Relaxed structures: SrHf0.75Ti0.25O3/Ba0.5Sr0.5Zr0.75Sn0.25O3 on SrHf0.75Ti0.25O3(001)

Each layer is strained to the substrate's lattice, and an alloy is one ordered cell. In a superlattice, the layers' middles were held while the interfaces relaxed.

Bulk Ba0.5Sr0.5Zr0.75Sn0.25O3, strained in its (001) plane, started from a⁻a⁻c⁺ tilts (Ba0.5Sr0.5Zr0.75Sn0.25O3), relaxed in r2SCAN:
{"group": "P-1", "cell": {"a": 5.716, "b": 5.716, "c": 8.442, "alpha": 90.07, "beta": 90.08, "gamma": 90.0}, "sites": [["Ba", "2i", 0.493, 0.9921, 0.253], ["O", "2i", 0.0216, 0.966, 0.7498], ["O", "2i", 0.2003, 0.7002, 0.028], ["O", "2i", 0.2269, 0.7228, 0.4717], ["O", "2i", 0.2693, 0.2343, 0.4995], ["O", "2i", 0.2956, 0.2045, 0.0005], ["O", "2i", 0.4649, 0.5208, 0.7489], ["Sn", "1h", 0.5, 0.5, 0.5], ["Sr", "2i", 0.0073, 0.5083, 0.746], ["Zr", "1a", 0, 0, 0], ["Zr", "1b", 0, 0, 0.5], ["Zr", "1e", 0.5, 0.5, 0]]}

Bulk Ba0.5Sr0.5Zr0.75Sn0.25O3, strained in its (001) plane, started from a⁻a⁻c⁻ tilts (Ba0.5Sr0.5Zr0.75Sn0.25O3), relaxed in r2SCAN:
{"group": "P-1", "cell": {"a": 5.716, "b": 5.716, "c": 8.466, "alpha": 90.01, "beta": 90.01, "gamma": 90.0}, "sites": [["Ba", "2i", 0.5, 0, 0.2527], ["O", "2i", 0, 0.0001, 0.2502], ["O", "2i", 0.1937, 0.6937, 0.0001], ["O", "2i", 0.2102, 0.2941, 0.5001], ["O", "2i", 0.2858, 0.7823, 0.5], ["O", "2i", 0.3, 0.2001, 0.9999], ["O", "2i", 0.5, 0.4999, 0.2511], ["Sn", "1h", 0.5, 0.5, 0.5], ["Sr", "2i", 0, 0.4999, 0.2521], ["Zr", "1a", 0, 0, 0], ["Zr", "1b", 0, 0, 0.5], ["Zr", "1e", 0.5, 0.5, 0]]}

A superlattice of the two layers (5 Ba, 10 Hf, 72 O, 3 Sn, 19 Sr, 3 Ti and 8 Zr atoms), relaxed in r2SCAN:
120
Lattice="5.716 0 0 0 5.716 0 0.0182 -0.0432 49.6017" pbc="T T T"
Zr 5.709 0.004 0.029
O 3.992 1.149 0.037
Hf 2.88 2.875 -0.002
O 4.608 3.962 0.22
O 0.082 0.061 2.132
O 2.71 2.848 2.118
Ba 2.859 5.707 2.121
Sr 0.031 2.822 2.172
Zr 0.001 -0.004 4.241
O 4.495 1.668 4.198
Sn 2.846 2.854 4.227
O 4.086 4.457 4.181
O 1.628 1.241 4.281
O 1.193 4.032 4.279
Sr 5.702 2.844 6.337
O 2.895 2.861 6.339
Ba 2.861 5.707 6.325
O 5.691 0.006 6.351
Zr 5.718 -0.002 8.466
O 4.003 1.142 8.465
O 1.109 1.749 8.465
Zr 2.86 2.856 8.466
O 4.611 3.963 8.466
O 1.717 4.57 8.466
Ba 2.861 -0.002 10.605
O 5.718 -0.001 10.584
O 2.861 2.855 10.592
Sr 5.718 2.855 10.6
Zr 5.719 -0.003 12.699
O 1.637 1.242 12.699
O 4.518 1.678 12.699
Sn 2.861 2.855 12.699
O 1.204 4.033 12.698
O 4.085 4.469 12.698
Ba 2.861 -0.003 14.792
O 5.72 -0.004 14.813
O 2.862 2.855 14.805
Sr 5.72 2.855 14.797
Zr 0.008 -0.001 16.931
O 1.105 1.752 16.907
Zr 2.854 2.858 16.931
O 4.601 3.97 16.947
O 1.72 4.575 16.907
O 4.012 1.153 16.958
Sr 0.032 2.885 19.037
O 0.066 5.667 19.047
Ba 2.868 0.005 19.082
O 2.756 2.862 19.062
O 4.566 1.709 21.011
Zr 5.722 0 21.161
Sn 2.879 2.849 21.167
O 4.047 4.512 21.153
O 1.693 1.193 21.296
O 1.208 4.021 21.255
Sr 2.905 0.008 23.24
O 5.514 0.013 23.235
O 3.079 2.786 23.238
Sr 5.695 2.861 23.206
O 1.129 1.72 25.146
O 1.728 4.561 25.119
Hf 0.018 -0.02 25.289
Hf 2.85 2.83 25.313
O 4.008 1.128 25.493
O 4.567 3.995 25.462
O 0.308 0.021 27.333
Sr 5.719 2.762 27.377
O 2.59 2.89 27.396
Sr 2.866 5.604 27.389
O 4.193 1.383 29.141
O 4.324 4.166 29.138
Hf 5.723 -0.013 29.353
Ti 2.875 2.846 29.361
O 1.409 1.517 29.57
O 1.545 4.304 29.571
Sr 2.858 0.085 31.319
O 3.174 2.797 31.317
Sr 0.021 2.931 31.314
O 5.392 5.635 31.372
O 1.185 1.667 33.156
O 1.697 4.522 33.172
Hf 5.726 -0.02 33.404
Hf 2.868 2.838 33.404
O 4.04 1.154 33.636
O 4.552 4.01 33.652
O 0.349 0.044 35.437
Sr 5.717 2.741 35.489
O 2.56 2.876 35.493
Sr 2.88 5.587 35.487
O 4.188 1.365 37.233
O 4.335 4.15 37.221
Hf 5.728 -0.025 37.454
Ti 2.87 2.833 37.454
O 1.406 1.515 37.686
O 1.553 4.3 37.674
Sr 2.86 0.078 39.42
O 3.181 2.789 39.414
Sr 0.024 2.924 39.418
O 5.392 5.621 39.47
O 1.188 1.658 41.25
O 1.704 4.514 41.284
Hf 5.729 -0.028 41.503
Hf 2.875 2.826 41.501
O 4.037 1.136 41.721
O 4.56 3.995 41.755
O 0.341 0.057 43.534
Sr 5.725 2.74 43.6
O 2.576 2.834 43.59
Sr 2.881 5.592 43.585
O 4.314 4.163 45.32
O 4.21 1.374 45.378
Ti 2.863 2.822 45.548
Hf 0.019 5.675 45.553
O 1.53 4.261 45.721
O 1.431 1.48 45.792
Sr 2.884 0.03 47.502
O 3.129 2.847 47.516
Sr 0.017 2.889 47.545
O 5.461 5.576 47.572
O 1.738 4.526 49.438
O 1.176 1.678 49.49
